Relaxed structures from a DFT study of the hcp Ru(0001) / 7 atomic planes of N-terminated WC-type TaN(0001) / hcp Ru(0001) junction

They can include metastable forms and reference structures, such as a clean host or a free molecule. Learned potentials proposed many of the starting structures, and made any amorphous part.

One of the parted halves (Ru80), relaxed in r2SCAN with the first 32 atoms held:
80
Lattice="10.7408 0 0 -5.3704 9.3018 0 0 0 42" pbc="T T F"
Ru -0.096 1.139 33.181
Ru 2.589 1.139 33.181
Ru 5.274 1.139 33.181
Ru 7.959 1.139 33.181
Ru -1.439 3.464 33.181
Ru 1.246 3.464 33.181
Ru 3.932 3.464 33.181
Ru 6.617 3.464 33.181
Ru -2.781 5.79 33.181
Ru -0.096 5.79 33.181
Ru 2.589 5.79 33.181
Ru 5.274 5.79 33.181
Ru -4.124 8.115 33.181
Ru -1.439 8.115 33.181
Ru 1.246 8.115 33.181
Ru 3.932 8.115 33.181
Ru 1.246 1.914 35.32
Ru 3.932 1.914 35.32
Ru 6.617 1.914 35.32
Ru 9.302 1.914 35.32
Ru -0.096 4.239 35.32
Ru 2.589 4.239 35.32
Ru 5.274 4.239 35.32
Ru 7.959 4.239 35.32
Ru -1.439 6.565 35.32
Ru 1.246 6.565 35.32
Ru 3.932 6.565 35.32
Ru 6.617 6.565 35.32
Ru -2.781 8.89 35.32
Ru -0.096 8.89 35.32
Ru 2.589 8.89 35.32
Ru 5.274 8.89 35.32
Ru 1.246 1.916 26.821
Ru 3.932 1.915 26.822
Ru 6.617 1.915 26.822
Ru 9.301 1.914 26.822
Ru -0.096 4.24 26.822
Ru 2.588 4.24 26.822
Ru 5.274 4.241 26.822
Ru 7.959 4.241 26.821
Ru -1.44 6.566 26.822
Ru 1.247 6.566 26.821
Ru 3.932 6.566 26.821
Ru 6.616 6.566 26.822
Ru -2.781 8.891 26.821
Ru -0.097 8.891 26.822
Ru 2.588 8.892 26.821
Ru 5.275 8.891 26.821
Ru -0.097 1.139 28.885
Ru 2.589 1.139 28.885
Ru 5.274 1.139 28.885
Ru 7.959 1.139 28.885
Ru -1.44 3.464 28.885
Ru 1.246 3.464 28.886
Ru 3.931 3.464 28.886
Ru 6.617 3.464 28.885
Ru -2.782 5.79 28.885
Ru -0.096 5.789 28.885
Ru 2.589 5.79 28.885
Ru 5.274 5.79 28.885
Ru -4.124 8.115 28.886
Ru -1.439 8.115 28.886
Ru 1.246 8.115 28.885
Ru 3.931 8.115 28.885
Ru 1.246 1.915 31.041
Ru 3.932 1.915 31.041
Ru 6.617 1.915 31.041
Ru 9.302 1.915 31.041
Ru -0.096 4.241 31.041
Ru 2.589 4.241 31.041
Ru 5.275 4.24 31.041
Ru 7.959 4.241 31.041
Ru -1.439 6.566 31.041
Ru 1.247 6.566 31.041
Ru 3.932 6.566 31.041
Ru 6.617 6.566 31.041
Ru -2.781 8.892 31.041
Ru -0.096 8.892 31.041
Ru 2.589 8.891 31.041
Ru 5.274 8.892 31.04
